Relaxed structures from a DFT study of B at the Σ5 (310)[001] symmetric tilt grain boundary in bcc W

They can include metastable forms and reference structures, such as a clean host or a free molecule. Learned potentials proposed many of the starting structures, and made any amorphous part.

A periodic cell (BW130), relaxed in r2SCAN with the first 15 atoms held:
131
Lattice="7.9225 5.0106 0 -7.9225 5.0106 0 0 0 26.6772" pbc="T T T"
W -6.338 4.475 0
W -3.169 4.475 0
W 0 4.475 0
W 3.169 4.476 0
W 6.338 4.475 0
W 0.373 1.506 1.23
W -4.381 6.518 1.23
W -1.212 6.517 1.23
W 1.957 6.517 1.23
W 5.126 6.517 1.23
W -0.372 1.506 25.447
W -5.125 6.518 25.447
W -1.957 6.517 25.447
W 1.212 6.517 25.447
W 4.381 6.517 25.447
W -4.466 3.512 2.144
W -1.297 3.513 2.144
W 1.873 3.513 2.143
W 5.042 3.512 2.144
W 0.289 8.523 2.144
W -6.047 5.498 3.159
W -2.878 5.498 3.159
W 0.291 5.498 3.159
W 3.46 5.497 3.16
W 6.628 5.498 3.16
W -2.886 2.509 4.171
W 0.284 2.508 4.169
W 3.453 2.509 4.171
W -1.301 7.519 4.17
W 1.868 7.52 4.171
W -4.48 4.506 5.158
W -1.311 4.507 5.159
W 1.859 4.508 5.157
W 5.029 4.506 5.158
W 0.274 9.516 5.16
W -1.314 1.496 6.154
W 1.855 1.497 6.151
W -2.899 6.509 6.154
W 0.27 6.508 6.154
W 3.441 6.508 6.155
W -2.904 3.502 7.167
W 0.263 3.5 7.161
W 3.435 3.502 7.165
W -1.32 8.512 7.167
W 1.85 8.513 7.169
W 0.255 0.488 8.165
W -4.5 5.5 8.162
W -1.334 5.506 8.165
W 1.839 5.51 8.159
W 5.013 5.502 8.166
W -1.336 2.485 9.146
W 1.829 2.493 9.134
W -2.917 7.501 9.155
W 0.252 7.5 9.156
W 3.427 7.498 9.156
W 0.23 4.528 10.135
W -6.094 4.5 10.169
W -2.919 4.504 10.169
W 3.412 4.516 10.15
W 6.581 4.5 10.173
W -4.54 6.481 11.136
W 0.225 1.473 11.162
W -1.359 6.501 11.205
W 1.829 6.502 11.184
W 4.998 6.483 11.2
W 1.813 3.516 12.02
W -4.436 3.494 12.099
W -1.276 3.489 12.086
W 4.962 3.458 12.117
W 0.296 8.491 12.098
B 3.167 2.247 13.339
W -0.001 5.503 13.334
W 3.166 5.542 13.339
W 6.334 5.502 13.343
W -6.347 5.561 13.309
W -3.163 5.561 13.366
W -5.075 3.496 14.579
W -1.885 3.481 14.58
W 1.372 3.459 14.56
W -0.312 8.501 14.591
W 4.522 3.517 14.657
W -0.231 1.492 15.47
W -4.972 6.483 15.541
W -1.815 6.485 15.514
W 1.335 6.485 15.476
W 4.504 6.503 15.492
W -6.591 4.506 16.508
W -3.416 4.501 16.508
W -0.247 4.502 16.504
W 2.922 4.517 16.527
W 6.104 4.529 16.542
W -1.839 2.491 17.522
W 1.33 2.492 17.522
W -3.416 7.505 17.543
W -0.251 7.498 17.532
W 2.909 7.5 17.522
W -0.254 0.497 18.511
W -5.011 5.501 18.516
W -1.843 5.5 18.512
W 1.321 5.503 18.511
W 4.495 5.511 18.517
W -3.437 3.503 19.508
W -0.267 3.502 19.51
W 2.901 3.503 19.512
W -1.849 8.512 19.516
W 1.317 8.513 19.51
W -1.857 1.497 20.524
W 1.313 1.498 20.523
W -3.441 6.508 20.526
W -0.273 6.506 20.523
W 2.895 6.509 20.522
W -5.03 4.506 21.519
W -1.862 4.505 21.516
W 1.306 4.506 21.518
W 4.475 4.507 21.52
W -0.277 9.517 21.518
W -3.456 2.508 22.506
W -0.287 2.508 22.508
W 2.882 2.508 22.507
W -1.871 7.519 22.508
W 1.298 7.519 22.507
W -6.63 5.498 23.518
W -3.461 5.497 23.518
W -0.292 5.498 23.517
W 2.877 5.498 23.517
W 6.046 5.498 23.518
W -5.044 3.512 24.535
W -1.875 3.513 24.533
W 1.294 3.512 24.535
W 4.463 3.513 24.535
W -0.291 8.524 24.534

A periodic cell (BW129), relaxed in r2SCAN with the first 15 atoms held:
130
Lattice="7.9225 5.0106 0 -7.9225 5.0106 0 0 0 26.6772" pbc="T T T"
W -6.338 4.475 0
W -3.169 4.475 0
W 0 4.475 0
W 3.169 4.476 0
W 6.338 4.475 0
W 0.373 1.506 1.23
W -4.381 6.518 1.23
W -1.212 6.517 1.23
W 1.957 6.517 1.23
W 5.126 6.517 1.23
W -0.372 1.506 25.447
W -5.125 6.518 25.447
W -1.957 6.517 25.447
W 1.212 6.517 25.447
W 4.381 6.517 25.447
W -4.462 3.514 2.154
W -1.293 3.514 2.151
W 1.876 3.515 2.155
W 5.045 3.515 2.153
W 0.292 8.525 2.157
W -6.045 5.5 3.17
W -2.876 5.501 3.173
W 0.294 5.5 3.169
W 3.462 5.5 3.172
W 6.631 5.5 3.171
W -2.881 2.51 4.184
W 0.287 2.511 4.186
W 3.457 2.509 4.184
W -1.294 7.52 4.184
W 1.875 7.521 4.186
W -4.473 4.507 5.176
W -1.304 4.506 5.172
W 1.864 4.51 5.179
W 5.035 4.509 5.176
W 0.283 9.519 5.181
W -1.309 1.497 6.179
W 1.859 1.498 6.172
W -2.893 6.511 6.182
W 0.279 6.509 6.171
W 3.449 6.508 6.178
W -2.895 3.502 7.186
W 0.276 3.5 7.192
W 3.443 3.502 7.183
W -1.313 8.515 7.184
W 1.854 8.513 7.191
W 0.259 0.493 8.202
W -4.493 5.507 8.18
W -1.32 5.505 8.17
W 1.859 5.503 8.198
W 5.02 5.506 8.202
W -1.321 2.489 9.183
W 1.853 2.492 9.178
W -2.911 7.522 9.197
W 0.262 7.504 9.173
W 3.438 7.508 9.179
W -6.077 4.528 10.193
W -2.919 4.507 10.188
W 0.256 4.518 10.181
W 3.455 4.503 10.216
W 6.565 4.505 10.212
W -1.387 6.503 11.148
W 0.242 1.473 11.224
W -4.506 6.525 11.197
W 1.829 6.505 11.191
W 5.006 6.485 11.237
W -4.452 3.496 12.104
W -1.247 3.515 12.1
W 1.899 3.514 12.084
W 0.234 8.452 12.1
B -1.642 7.42 13.244
W 6.279 5.345 13.31
W -6.33 5.483 13.342
W -3.143 5.578 13.273
W -0.019 5.619 13.366
W 3.124 5.551 13.351
W 4.501 3.468 14.372
W -5.084 3.496 14.583
W -1.936 3.508 14.553
W 1.23 3.491 14.554
W -0.242 8.51 14.649
W -0.283 1.476 15.427
W -4.995 6.522 15.42
W 4.499 6.482 15.448
W -1.824 6.508 15.493
W 1.34 6.488 15.513
W 2.921 4.497 16.446
W -6.588 4.54 16.523
W -3.436 4.518 16.485
W -0.269 4.507 16.482
W 6.056 4.503 16.485
W -1.858 2.486 17.488
W 1.312 2.498 17.488
W -3.443 7.511 17.47
W -0.266 7.505 17.521
W 2.908 7.498 17.511
W -0.276 0.503 18.485
W -5.024 5.513 18.486
W -1.859 5.505 18.493
W 1.315 5.502 18.492
W 4.477 5.503 18.48
W -3.447 3.504 19.489
W -0.279 3.504 19.483
W 2.891 3.504 19.478
W -1.867 8.515 19.487
W 1.306 8.517 19.498
W -1.868 1.499 20.501
W 1.301 1.501 20.503
W -3.451 6.512 20.498
W -0.282 6.508 20.508
W 2.887 6.507 20.505
W -5.039 4.51 21.503
W -1.87 4.507 21.502
W 1.299 4.507 21.501
W 4.466 4.508 21.5
W -0.287 9.52 21.5
W -3.463 2.509 22.494
W -0.294 2.51 22.492
W 2.876 2.51 22.492
W -1.878 7.52 22.493
W 1.291 7.52 22.495
W -6.633 5.5 23.507
W -3.465 5.5 23.506
W -0.297 5.499 23.508
W 2.873 5.499 23.508
W 6.042 5.5 23.506
W -5.048 3.514 24.525
W -1.879 3.514 24.525
W 1.29 3.514 24.523
W 4.459 3.514 24.525
W -0.294 8.524 24.524

A periodic cell (W130), relaxed in r2SCAN with the first 15 atoms held:
130
Lattice="7.9225 5.0106 0 -7.9225 5.0106 0 0 0 26.6772" pbc="T T T"
W -6.338 4.475 0
W -3.169 4.475 0
W 0 4.475 0
W 3.169 4.476 0
W 6.338 4.475 0
W 0.373 1.506 1.23
W -4.381 6.518 1.23
W -1.212 6.517 1.23
W 1.957 6.517 1.23
W 5.126 6.517 1.23
W -0.372 1.506 25.447
W -5.125 6.518 25.447
W -1.957 6.517 25.447
W 1.212 6.517 25.447
W 4.381 6.517 25.447
W -4.455 3.512 2.148
W -1.286 3.512 2.148
W 1.883 3.512 2.148
W 5.052 3.512 2.148
W 0.298 8.523 2.148
W -6.032 5.497 3.163
W -2.863 5.497 3.163
W 0.306 5.497 3.163
W 3.475 5.497 3.163
W 6.644 5.497 3.163
W -2.862 2.507 4.177
W 0.307 2.507 4.177
W 3.476 2.508 4.177
W -1.278 7.518 4.177
W 1.891 7.518 4.177
W -4.45 4.505 5.165
W -1.281 4.505 5.165
W 1.888 4.505 5.165
W 5.057 4.505 5.165
W 0.304 9.516 5.165
W -1.277 1.495 6.162
W 1.892 1.496 6.162
W -2.862 6.506 6.162
W 0.307 6.506 6.162
W 3.476 6.506 6.162
W -2.862 3.501 7.176
W 0.307 3.501 7.176
W 3.476 3.501 7.176
W -1.278 8.512 7.176
W 1.891 8.512 7.176
W 0.303 0.492 8.173
W -4.45 5.502 8.173
W -1.281 5.502 8.173
W 1.888 5.502 8.173
W 5.056 5.502 8.173
W -1.277 2.49 9.162
W 1.892 2.49 9.162
W -2.862 7.5 9.162
W 0.307 7.5 9.162
W 3.476 7.5 9.163
W -6.034 4.511 10.175
W -2.865 4.511 10.175
W 0.304 4.511 10.175
W 3.473 4.511 10.175
W 6.642 4.511 10.175
W 0.296 1.486 11.19
W -4.458 6.496 11.19
W -1.289 6.496 11.19
W 1.88 6.496 11.191
W 5.049 6.496 11.191
W -4.386 3.493 12.108
W -1.216 3.492 12.108
W 1.953 3.492 12.108
W 5.121 3.492 12.108
W 0.368 8.503 12.109
W -6.339 5.533 13.339
W -3.171 5.533 13.339
W -0.002 5.532 13.339
W 3.167 5.532 13.339
W 6.337 5.532 13.339
W -5.124 3.493 14.569
W -1.955 3.493 14.569
W 1.213 3.493 14.569
W 4.382 3.492 14.569
W -0.371 8.504 14.569
W -0.301 1.487 15.486
W -5.054 6.498 15.486
W -1.885 6.498 15.486
W 1.284 6.498 15.485
W 4.453 6.498 15.485
W -6.644 4.512 16.502
W -3.475 4.512 16.502
W -0.306 4.513 16.502
W 2.863 4.513 16.502
W 6.032 4.513 16.502
W -1.892 2.491 17.515
W 1.277 2.491 17.515
W -3.476 7.502 17.515
W -0.308 7.502 17.515
W 2.861 7.502 17.515
W -0.306 0.493 18.504
W -5.06 5.503 18.504
W -1.891 5.503 18.504
W 1.278 5.503 18.504
W 4.447 5.503 18.504
W -3.476 3.502 19.5
W -0.307 3.502 19.5
W 2.861 3.502 19.501
W -1.892 8.513 19.501
W 1.277 8.513 19.501
W -1.892 1.496 20.515
W 1.277 1.496 20.515
W -3.477 6.506 20.515
W -0.308 6.506 20.515
W 2.861 6.506 20.515
W -5.06 4.505 21.512
W -1.891 4.505 21.512
W 1.278 4.505 21.512
W 4.447 4.505 21.512
W -0.307 9.515 21.512
W -3.479 2.507 22.501
W -0.31 2.507 22.501
W 2.859 2.507 22.501
W -1.894 7.518 22.501
W 1.275 7.517 22.501
W -6.645 5.497 23.514
W -3.476 5.497 23.514
W -0.307 5.497 23.514
W 2.862 5.497 23.514
W 6.031 5.497 23.514
W -5.055 3.512 24.53
W -1.886 3.512 24.53
W 1.283 3.512 24.53
W 4.452 3.512 24.53
W -0.301 8.523 24.53

A slab (BW130), relaxed in r2SCAN with the first 15 atoms held:
131
Lattice="7.9225 5.0106 0 -7.9225 5.0106 0 0 0 37.97" pbc="T T F"
W -0.352 1.51 18.25
W -5.105 6.521 18.25
W -1.937 6.521 18.25
W 1.232 6.521 18.25
W 4.401 6.521 18.25
W -6.332 4.482 19.484
W -3.163 4.482 19.484
W 0.006 4.482 19.484
W 3.174 4.482 19.484
W 6.343 4.482 19.484
W 0.369 1.511 20.71
W -4.384 6.522 20.71
W -1.216 6.522 20.71
W 1.953 6.522 20.71
W 5.122 6.522 20.71
B 2.877 2.202 6.173
W -0.348 5.43 6.481
W 6.104 5.43 6.481
W 2.877 5.51 6.494
W -6.561 5.594 6.46
W -3.529 5.593 6.458
W 1.32 3.508 7.255
W 4.432 3.508 7.255
W -5.046 3.558 7.307
W -1.871 3.557 7.324
W -0.3 8.566 7.324
W -0.291 1.519 8.28
W -1.879 6.53 8.28
W 1.285 6.513 8.261
W 4.468 6.513 8.26
W -5.046 6.494 8.403
W -6.638 4.487 9.313
W -3.451 4.486 9.312
W -0.296 4.5 9.325
W 2.878 4.501 9.311
W 6.052 4.5 9.326
W -1.88 2.493 10.311
W 1.281 2.509 10.315
W -3.447 7.519 10.316
W -0.285 7.503 10.311
W 2.879 7.5 10.301
W -0.295 0.499 11.305
W -5.047 5.505 11.324
W -1.877 5.511 11.305
W 1.29 5.512 11.302
W 4.46 5.512 11.302
W -3.465 3.509 12.309
W -0.297 3.509 12.315
W 2.872 3.513 12.313
W -1.88 8.52 12.315
W 1.288 8.52 12.309
W -1.875 1.503 13.317
W 1.295 1.505 13.318
W -3.46 6.515 13.318
W -0.291 6.513 13.317
W 2.879 6.515 13.312
W -5.042 4.512 14.321
W -1.874 4.514 14.315
W 1.296 4.514 14.317
W 4.465 4.514 14.317
W -0.288 9.524 14.315
W -3.463 2.515 15.304
W -0.293 2.516 15.306
W 2.876 2.516 15.303
W -1.878 7.526 15.306
W 1.292 7.525 15.304
W -6.63 5.504 16.318
W -3.461 5.503 16.318
W -0.292 5.504 16.317
W 2.877 5.504 16.315
W 6.046 5.504 16.317
W -5.04 3.516 17.337
W -1.872 3.517 17.335
W 1.298 3.517 17.337
W 4.467 3.517 17.337
W -0.286 8.528 17.335
W -4.455 3.519 21.631
W -1.286 3.519 21.631
W 1.883 3.519 21.631
W 5.052 3.519 21.631
W 0.298 8.529 21.631
W -6.036 5.505 22.649
W -2.867 5.505 22.65
W 0.302 5.505 22.65
W 3.472 5.505 22.65
W 6.641 5.505 22.65
W -2.866 2.516 23.659
W 0.303 2.516 23.659
W 3.473 2.516 23.659
W -1.281 7.527 23.659
W 1.888 7.527 23.659
W 1.885 4.512 24.65
W -4.453 4.512 24.65
W -1.284 4.512 24.65
W 5.054 4.512 24.65
W 0.301 9.523 24.65
W -1.285 1.504 25.647
W 1.884 1.504 25.647
W -2.869 6.515 25.647
W 0.3 6.515 25.647
W 3.469 6.515 25.647
W -2.865 3.506 26.656
W 0.304 3.506 26.656
W 3.473 3.506 26.656
W -1.281 8.517 26.656
W 1.888 8.517 26.656
W 0.304 0.489 27.658
W -4.449 5.5 27.658
W -1.28 5.5 27.658
W 1.889 5.5 27.658
W 5.058 5.5 27.658
W -1.281 2.496 28.641
W 1.888 2.496 28.641
W -2.866 7.507 28.641
W 0.303 7.507 28.641
W 3.472 7.507 28.641
W -6.038 4.519 29.682
W -2.869 4.519 29.682
W 0.3 4.519 29.682
W 3.469 4.519 29.682
W 6.638 4.519 29.682
W 0.299 1.549 30.657
W -4.454 6.56 30.657
W -1.285 6.56 30.657
W 1.884 6.56 30.657
W 5.053 6.56 30.657
W -4.45 3.433 31.466
W -1.281 3.434 31.466
W 1.888 3.433 31.466
W 5.057 3.434 31.466
W 0.304 8.444 31.466

A slab (BW129), relaxed in r2SCAN with the first 15 atoms held:
130
Lattice="7.9225 5.0106 0 -7.9225 5.0106 0 0 0 37.97" pbc="T T F"
W -0.352 1.51 18.25
W -5.105 6.521 18.25
W -1.937 6.521 18.25
W 1.232 6.521 18.25
W 4.401 6.521 18.25
W -6.332 4.482 19.484
W -3.163 4.482 19.484
W 0.006 4.482 19.484
W 3.174 4.482 19.484
W 6.343 4.482 19.484
W 0.369 1.511 20.71
W -4.384 6.522 20.71
W -1.216 6.522 20.71
W 1.953 6.522 20.71
W 5.122 6.522 20.71
W -6.631 5.437 6.497
W -3.462 5.437 6.497
W -0.293 5.436 6.497
W 2.876 5.436 6.497
W 6.045 5.437 6.497
W -5.049 3.552 7.31
W -1.88 3.552 7.31
W 1.289 3.552 7.31
W 4.458 3.552 7.31
W -0.296 8.563 7.31
W -0.294 1.512 8.282
W -5.047 6.522 8.282
W -1.878 6.522 8.282
W 1.291 6.522 8.282
W 4.46 6.522 8.282
W -6.63 4.5 9.322
W -3.461 4.5 9.322
W -0.292 4.5 9.322
W 2.877 4.5 9.322
W 6.046 4.5 9.322
W -1.876 2.492 10.308
W 1.293 2.492 10.307
W -3.46 7.502 10.308
W -0.292 7.502 10.308
W 2.877 7.502 10.307
W -0.295 0.498 11.31
W -5.048 5.509 11.31
W -1.879 5.509 11.31
W 1.29 5.509 11.31
W 4.459 5.509 11.31
W -3.466 3.509 12.311
W -0.297 3.509 12.311
W 2.872 3.509 12.311
W -1.882 8.52 12.311
W 1.287 8.52 12.311
W -1.875 1.504 13.317
W 1.294 1.504 13.317
W -3.46 6.514 13.317
W -0.291 6.514 13.317
W 2.878 6.514 13.317
W -5.043 4.513 14.317
W -1.874 4.513 14.317
W 1.295 4.513 14.318
W 4.464 4.513 14.318
W -0.29 9.524 14.318
W -3.463 2.516 15.304
W -0.294 2.516 15.304
W 2.875 2.516 15.304
W -1.879 7.526 15.304
W 1.29 7.526 15.304
W -6.63 5.504 16.316
W -3.461 5.503 16.317
W -0.292 5.503 16.317
W 2.877 5.503 16.317
W 6.046 5.503 16.317
W -5.041 3.516 17.337
W -1.871 3.517 17.337
W 1.298 3.516 17.337
W 4.467 3.517 17.337
W -0.287 8.528 17.336
W -4.455 3.518 21.63
W -1.286 3.518 21.63
W 1.884 3.517 21.631
W 5.052 3.517 21.631
W 0.299 8.528 21.631
W -6.034 5.504 22.649
W -2.866 5.502 22.649
W 0.302 5.503 22.649
W 3.472 5.504 22.649
W 6.641 5.505 22.648
W -2.865 2.513 23.661
W 0.303 2.514 23.66
W 3.472 2.514 23.658
W -1.279 7.525 23.658
W 1.89 7.525 23.66
W -4.451 4.508 24.648
W -1.283 4.508 24.648
W 5.055 4.511 24.648
W 1.884 4.512 24.651
W 0.303 9.522 24.651
W -1.284 1.503 25.649
W 1.885 1.503 25.644
W -2.868 6.507 25.646
W 0.302 6.513 25.645
W 3.47 6.514 25.65
W 3.469 3.51 26.646
W -1.274 8.522 26.647
W -2.863 3.502 26.663
W 0.307 3.505 26.662
W 1.889 8.517 26.662
W -4.452 5.496 27.646
W -1.275 5.496 27.646
W 0.304 0.486 27.657
W 1.892 5.497 27.657
W 5.059 5.493 27.664
W -1.283 2.488 28.648
W 1.897 2.489 28.643
W -2.864 7.499 28.585
W 0.296 7.498 28.643
W 3.476 7.498 28.649
W -6.049 4.518 29.689
W -2.866 4.521 29.706
W 0.314 4.517 29.691
W 3.496 4.5 29.69
W 6.613 4.501 29.691
W 0.289 1.543 30.646
W -4.431 6.59 30.619
W -1.306 6.594 30.619
W 1.899 6.556 30.648
W 5.055 6.569 30.68
B 5.052 3.204 30.827
W -4.439 3.417 31.469
W -1.287 3.416 31.469
W 1.84 3.473 31.459
W 0.353 8.485 31.458

A slab (W129), relaxed in r2SCAN with the first 15 atoms held:
129
Lattice="7.9225 5.0106 0 -7.9225 5.0106 0 0 0 37.97" pbc="T T F"
W -0.352 1.51 18.25
W -5.106 6.521 18.25
W -1.937 6.521 18.25
W 1.232 6.521 18.25
W 4.401 6.521 18.25
W -6.333 4.482 19.485
W -3.164 4.482 19.485
W 0.005 4.482 19.485
W 3.174 4.482 19.485
W 6.343 4.482 19.485
W 0.369 1.511 20.71
W -4.385 6.522 20.71
W -1.216 6.522 20.71
W 1.953 6.522 20.71
W 5.122 6.522 20.71
W -6.625 5.441 6.497
W -3.457 5.44 6.497
W -0.288 5.44 6.497
W 2.881 5.44 6.497
W 6.05 5.44 6.497
W -5.044 3.556 7.31
W -1.875 3.556 7.31
W 1.294 3.556 7.31
W 4.463 3.556 7.31
W -0.29 8.566 7.31
W -0.289 1.515 8.282
W -5.042 6.526 8.282
W -1.873 6.526 8.282
W 1.296 6.526 8.282
W 4.465 6.526 8.282
W -6.625 4.503 9.322
W -3.456 4.503 9.322
W -0.287 4.503 9.322
W 2.882 4.503 9.322
W 6.051 4.503 9.322
W -1.872 2.495 10.308
W 1.297 2.495 10.307
W -3.456 7.505 10.307
W -0.287 7.505 10.307
W 2.882 7.505 10.307
W -0.291 0.501 11.31
W -5.044 5.512 11.31
W -1.875 5.512 11.31
W 1.294 5.512 11.31
W 4.463 5.512 11.31
W -3.463 3.512 12.311
W -0.294 3.512 12.311
W 2.875 3.512 12.311
W -1.878 8.523 12.311
W 1.291 8.522 12.311
W -1.872 1.506 13.317
W 1.296 1.506 13.317
W -3.457 6.517 13.317
W -0.288 6.516 13.317
W 2.881 6.517 13.317
W -5.041 4.516 14.317
W -1.872 4.516 14.317
W 1.297 4.516 14.318
W 4.466 4.516 14.318
W -0.287 9.526 14.318
W -3.461 2.517 15.304
W -0.292 2.518 15.305
W 2.877 2.518 15.304
W -1.876 7.528 15.304
W 1.293 7.528 15.304
W -6.629 5.505 16.316
W -3.46 5.505 16.317
W -0.291 5.505 16.317
W 2.878 5.505 16.317
W 6.047 5.505 16.316
W -5.04 3.518 17.337
W -1.871 3.518 17.337
W 1.299 3.517 17.337
W 4.468 3.518 17.337
W -0.286 8.528 17.337
W -4.455 3.52 21.631
W -1.286 3.519 21.63
W 1.884 3.519 21.633
W 5.052 3.518 21.63
W 0.299 8.53 21.634
W -6.036 5.505 22.648
W 0.303 5.504 22.648
W 3.472 5.505 22.65
W 6.641 5.505 22.649
W -2.866 5.507 22.652
W -2.865 2.514 23.661
W 0.302 2.516 23.66
W 3.471 2.514 23.661
W -1.279 7.525 23.661
W 1.89 7.526 23.658
W -4.453 4.509 24.645
W -1.284 4.508 24.645
W 5.054 4.511 24.649
W 1.884 4.515 24.653
W 0.302 9.525 24.653
W -1.288 1.502 25.647
W 1.883 1.505 25.642
W 0.302 6.515 25.644
W 3.472 6.513 25.648
W -2.869 6.513 25.659
W -2.864 3.507 26.658
W 0.306 3.506 26.657
W 3.481 3.501 26.651
W -1.287 8.512 26.652
W 1.889 8.517 26.656
W -4.446 5.506 27.629
W -1.284 5.506 27.628
W 0.295 0.482 27.66
W 1.9 5.493 27.661
W 5.058 5.488 27.667
W -1.289 2.5 28.633
W 1.888 2.482 28.638
W 0.302 7.493 28.637
W 3.478 7.511 28.634
W -2.867 7.518 28.693
W -6.048 4.519 29.685
W -2.867 4.536 29.703
W 0.311 4.519 29.688
W 3.471 4.502 29.68
W 6.635 4.502 29.68
W 0.251 1.539 30.642
W -4.568 6.556 30.564
W -1.169 6.561 30.562
W 1.935 6.551 30.643
W 5.055 6.557 30.634
W -4.4 3.41 31.475
W -1.33 3.408 31.475
W 1.826 3.486 31.46
W 0.367 8.499 31.46

A slab (W130), relaxed in r2SCAN with the first 15 atoms held:
130
Lattice="7.9225 5.0106 0 -7.9225 5.0106 0 0 0 37.97" pbc="T T F"
W -0.352 1.51 18.25
W -5.105 6.521 18.25
W -1.937 6.521 18.25
W 1.232 6.521 18.25
W 4.401 6.521 18.25
W -6.332 4.482 19.484
W -3.163 4.482 19.484
W 0.006 4.482 19.484
W 3.174 4.482 19.484
W 6.343 4.482 19.484
W 0.369 1.511 20.71
W -4.384 6.522 20.71
W -1.216 6.522 20.71
W 1.953 6.522 20.71
W 5.122 6.522 20.71
W -6.628 5.436 6.496
W -3.46 5.436 6.496
W -0.29 5.435 6.496
W 2.878 5.435 6.496
W 6.047 5.435 6.496
W -5.047 3.551 7.309
W -1.878 3.552 7.308
W 1.291 3.551 7.309
W 4.46 3.551 7.309
W -0.293 8.562 7.308
W -0.292 1.51 8.281
W -5.045 6.521 8.281
W -1.876 6.521 8.281
W 1.293 6.521 8.281
W 4.462 6.521 8.281
W -6.628 4.499 9.321
W -3.459 4.499 9.321
W -0.29 4.499 9.32
W 2.879 4.499 9.321
W 6.048 4.499 9.32
W -1.874 2.491 10.307
W 1.295 2.491 10.307
W -3.459 7.501 10.307
W -0.29 7.502 10.307
W 2.879 7.502 10.307
W -0.293 0.497 11.31
W -5.047 5.508 11.31
W -1.878 5.508 11.31
W 1.291 5.508 11.31
W 4.46 5.508 11.31
W -3.465 3.509 12.31
W -0.296 3.508 12.31
W 2.873 3.509 12.311
W -1.88 8.519 12.31
W 1.288 8.519 12.31
W -1.874 1.503 13.316
W 1.295 1.503 13.316
W -3.459 6.514 13.316
W -0.29 6.514 13.316
W 2.879 6.514 13.316
W -5.042 4.513 14.317
W -1.873 4.513 14.317
W 1.296 4.513 14.317
W 4.465 4.513 14.317
W -0.289 9.524 14.317
W -3.462 2.515 15.304
W -0.293 2.515 15.304
W 2.876 2.515 15.304
W -1.878 7.526 15.304
W 1.291 7.526 15.304
W -6.63 5.504 16.316
W -3.461 5.503 16.316
W -0.292 5.503 16.316
W 2.877 5.503 16.316
W 6.046 5.504 16.316
W -5.04 3.517 17.336
W -1.871 3.517 17.337
W 1.298 3.517 17.337
W 4.467 3.517 17.336
W -0.286 8.528 17.337
W -4.455 3.518 21.632
W -1.286 3.518 21.632
W 1.883 3.518 21.632
W 5.052 3.518 21.632
W 0.299 8.529 21.632
W -6.035 5.504 22.65
W -2.866 5.504 22.65
W 0.303 5.504 22.65
W 3.472 5.504 22.65
W 6.641 5.504 22.65
W -2.865 2.515 23.66
W 0.304 2.515 23.66
W 3.473 2.515 23.66
W -1.281 7.526 23.66
W 1.889 7.526 23.66
W -4.452 4.511 24.651
W -1.283 4.511 24.651
W 1.886 4.511 24.651
W 5.055 4.511 24.651
W 0.301 9.522 24.651
W -1.284 1.503 25.647
W 1.885 1.503 25.647
W -2.868 6.513 25.647
W 0.301 6.513 25.647
W 3.47 6.513 25.647
W -2.864 3.504 26.656
W 0.305 3.504 26.656
W 3.474 3.505 26.656
W -1.28 8.515 26.656
W 1.889 8.515 26.656
W 0.305 0.487 27.658
W -4.448 5.498 27.658
W -1.279 5.498 27.658
W 1.89 5.498 27.658
W 5.059 5.498 27.658
W -1.28 2.494 28.642
W 1.889 2.494 28.642
W -2.865 7.505 28.642
W 0.304 7.505 28.642
W 3.473 7.505 28.642
W -6.037 4.517 29.683
W -2.868 4.517 29.683
W 0.301 4.517 29.683
W 3.47 4.517 29.683
W 6.639 4.517 29.683
W 0.3 1.547 30.657
W -4.453 6.558 30.657
W -1.284 6.557 30.657
W 1.885 6.558 30.657
W 5.053 6.558 30.657
W -4.449 3.431 31.467
W -1.28 3.431 31.467
W 1.889 3.431 31.467
W 5.058 3.431 31.467
W 0.305 8.442 31.467
